Relaxed structures from a DFT study of Ga on Ti's site in TiN (Fm-3m)

They can include metastable forms and reference structures, such as a clean host or a free molecule. Learned potentials proposed many of the starting structures, and made any amorphous part.

A periodic cell (GaN64Ti63), relaxed in PBEsol:
128
Lattice="0 8.4076 8.4076 8.4076 0 8.4076 8.4076 8.4076 0" pbc="T T T"
N 2.103 2.106 2.104
N 4.202 4.205 2.101
N 6.301 6.304 2.104
Ti 8.404 6.289 2.119
Ti 6.287 8.409 2.12
N 8.406 8.409 2.08
Ti 10.524 8.408 2.121
N 4.202 2.103 4.203
Ti 6.306 2.099 4.206
N 2.099 4.205 4.203
Ti 4.2 4.205 4.204
N 6.304 4.205 4.203
Ti 8.407 4.205 4.204
N 4.202 6.307 4.203
Ti 6.307 6.312 4.2
N 8.405 6.313 4.205
Ti 10.504 6.312 4.2
N 6.31 8.409 4.205
Ti 8.408 8.409 4.228
N 10.501 8.409 4.205
Ti 12.608 8.41 4.204
Ti 6.306 10.507 4.2
N 8.405 10.505 4.205
Ti 10.504 10.507 4.2
Ti 6.287 0.001 6.286
N 6.301 2.106 6.302
Ti 8.404 2.122 6.288
N 4.202 4.205 6.305
Ti 6.309 4.203 6.309
N 8.405 4.207 6.311
Ti 10.502 4.203 6.309
N 2.103 6.304 6.302
Ti 4.201 6.312 6.311
N 6.301 6.305 6.303
Ti 8.404 6.299 6.298
N 10.51 6.305 6.303
Ti 12.614 6.312 6.311
N 4.203 8.409 6.311
Ti 6.297 8.408 6.295
N 8.406 8.409 6.313
Ti 10.514 8.409 6.295
N 12.607 8.409 6.311
Ti 4.201 10.506 6.311
N 6.301 10.513 6.303
Ti 8.404 10.52 6.297
N 10.51 10.513 6.303
Ti 12.614 10.506 6.311
Ti 6.309 12.616 6.308
N 8.405 12.611 6.311
Ti 10.502 12.616 6.309
Ga 8.407 0.001 8.405
N 8.406 2.082 8.407
Ti 10.526 2.122 8.408
N 6.31 4.207 8.407
Ti 8.408 4.229 8.407
N 10.501 4.207 8.407
Ti 12.607 4.205 8.407
Ti 2.119 6.289 8.408
N 4.203 6.313 8.407
Ti 6.294 6.299 8.407
N 8.406 6.315 8.407
Ti 10.517 6.298 8.408
N 12.607 6.313 8.407
Ti 14.692 6.29 8.408
N 2.078 8.409 8.407
Ti 4.224 8.41 8.407
N 6.311 8.409 8.407
Ti 8.406 8.41 8.407
N 10.5 8.409 8.407
Ti 12.585 8.41 8.406
N 14.733 8.409 8.407
N 4.203 10.505 8.407
Ti 6.294 10.52 8.408
N 8.406 10.503 8.407
Ti 10.517 10.52 8.407
N 12.608 10.505 8.407
Ti 14.693 10.528 8.408
N 6.31 12.612 8.407
Ti 8.407 12.588 8.407
N 10.501 12.611 8.407
Ti 12.608 12.612 8.407
N 8.406 14.736 8.407
Ti 8.404 2.121 10.526
Ti 6.309 4.203 10.506
N 8.405 4.207 10.503
Ti 10.502 4.203 10.506
Ti 4.2 6.312 10.503
N 6.301 6.305 10.511
Ti 8.404 6.299 10.517
N 10.51 6.305 10.511
Ti 12.614 6.312 10.503
N 4.203 8.409 10.503
Ti 6.296 8.408 10.519
N 8.406 8.409 10.501
Ti 10.515 8.409 10.52
N 12.608 8.409 10.503
Ti 4.201 10.506 10.503
N 6.301 10.513 10.512
Ti 8.403 10.52 10.517
N 10.51 10.514 10.511
Ti 12.614 10.507 10.503
N 14.708 10.514 10.512
Ti 6.309 12.616 10.506
N 8.405 12.611 10.503
Ti 10.502 12.617 10.505
N 12.609 12.613 10.509
N 10.511 14.712 10.512
Ti 8.407 4.204 12.611
Ti 6.306 6.312 12.614
N 8.406 6.313 12.609
Ti 10.504 6.312 12.613
N 6.31 8.409 12.61
Ti 8.407 8.41 12.587
N 10.501 8.409 12.609
Ti 12.607 8.41 12.611
N 8.406 10.505 12.61
Ti 10.505 10.507 12.613
N 12.609 10.511 12.611
N 10.507 12.613 12.611
Ti 12.607 12.613 12.611
N 14.711 12.613 12.611
N 12.609 14.715 12.611
N 8.406 8.409 14.734
Ti 10.525 8.409 14.693
N 10.51 10.514 14.71
N 12.609 12.613 14.713
N 14.708 14.712 14.71
Ti 16.811 14.696 14.695
